Relaxed structures from a DFT study of the aqueous cleavage of the Si-O bond of Si(OH)2F-OSi(OH)3 (a cluster model of SiO2) by water (helped by F⁻); 3 further explicit waters

They can include metastable forms and fragments. Learned potentials proposed many of the starting structures.

The reactants' complex (2 F, 13 H, 10 O and 2 Si atoms, charge -1, singlet), relaxed in B3LYP-D4 in a continuum of water:
27
pbc="F F F"
O 1.784 -1.784 -1.415
Si 1.013 -0.355 -1.473
O 1.328 0.369 -2.904
O 1.541 0.735 -0.378
O -0.581 -0.626 -1.266
Si -2.065 -0.339 -0.689
O -2.379 1.239 -0.507
O -2.371 -1.238 0.613
F -3.097 -0.809 -1.834
O 0.901 3.429 -0.5
F -0.439 -1.939 2.043
O 0.66 0.371 2.103
O 0.98 -3.449 0.492
O -0.975 2.503 1.352
H 1.485 -2.443 -0.723
H 1.2 -0.139 -3.718
H 1.279 0.597 0.577
H -1.889 1.735 0.216
H -1.601 -1.548 1.201
H 0.46 3.624 -1.341
H 1.191 2.491 -0.579
H 0.254 -0.548 2.143
H 1.295 0.424 2.832
H 0.416 -2.898 1.107
H 0.39 -4.141 0.156
H -0.437 1.775 1.74
H -0.343 2.964 0.752

The products' complex (2 F, 13 H, 10 O and 2 Si atoms, charge -1, singlet), relaxed in B3LYP-D4 in a continuum of water:
27
pbc="F F F"
O -0.249 1.458 -1.328
Si 0.934 1.976 -0.312
O 0.769 1.337 1.189
O 0.75 3.602 -0.31
O 2.419 1.589 -0.854
Si -0.784 -2.139 -0.867
O -2.322 -1.723 -1.147
O -0.437 -2.104 0.724
F -0.684 -3.669 -1.368
O -1.529 0.158 1.989
F 2.644 -0.965 -1.167
O 1.976 -1.249 1.365
O -2.835 0.804 -0.382
O 0.237 -1.231 -1.743
H -0.137 0.53 -1.643
H -0.114 1.023 1.513
H 1.183 4.121 0.384
H -2.596 -0.795 -0.895
H 0.501 -1.857 1.003
H -1.255 -0.745 1.712
H -1.757 0.099 2.929
H 2.598 0.612 -0.99
H 1.689 -0.322 1.501
H -2.574 0.684 0.557
H -2.041 1.222 -0.776
H 2.371 -1.223 0.455
H 1.242 -1.193 -1.538

An intermediate (2 F, 13 H, 10 O and 2 Si atoms, charge -1, singlet), relaxed in B3LYP-D4 in a continuum of water:
27
pbc="F F F"
O 1.307 -2.66 -0.988
Si 1.082 -1.055 -0.821
O 2.335 -0.412 0.016
O 1.006 -0.455 -2.344
O -0.31 -0.745 -0.037
Si -1.042 -0.275 1.362
O -0.121 -0.145 2.739
O -2.638 0.177 1.26
F -1.453 -1.886 1.802
O -1.658 2.441 -1.308
F 1.698 2.064 0.44
O -0.674 1.552 0.992
O 0.153 -3.982 1.078
O 0.979 2.28 -2.055
H 0.919 -3.225 -0.27
H 2.216 0.554 0.24
H 1.021 0.531 -2.4
H 0.25 0.728 2.928
H -3.259 -0.552 1.403
H -2.165 1.757 -1.772
H -0.767 2.438 -1.736
H -1.152 1.886 0.175
H 0.312 1.782 0.819
H -0.403 -4.731 0.813
H -0.476 -3.292 1.38
H 1.492 2.905 -2.588
H 1.348 2.322 -1.129

An intermediate (2 F, 13 H, 10 O and 2 Si atoms, charge -1, singlet), relaxed in B3LYP-D4 in a continuum of water:
27
pbc="F F F"
O -2.402 -0.082 -1.815
Si -1.596 -0.709 -0.54
O -0.488 -1.838 -0.983
O -2.762 -1.463 0.32
O -0.86 0.484 0.275
Si 0.359 0.959 1.291
O 1.876 0.229 1.098
O 0.064 2.048 2.528
F -0.047 -0.361 2.435
O 1.121 1.651 -2.282
F -0.968 1.509 -3.345
O 1.999 -0.763 -1.447
O 0.794 2.258 0.199
O -1.706 -2.453 2.621
H -1.898 0.523 -2.415
H 0.421 -1.532 -1.215
H -2.463 -1.906 1.154
H 1.996 -0.54 1.675
H -0.187 1.623 3.36
H 1.501 0.74 -2.187
H 0.054 1.576 -2.828
H 2.791 -1.264 -1.694
H 2.143 -0.44 -0.522
H 0.979 1.946 -1.314
H 1.515 2.819 0.517
H -1.027 -1.741 2.636
H -1.209 -3.273 2.477
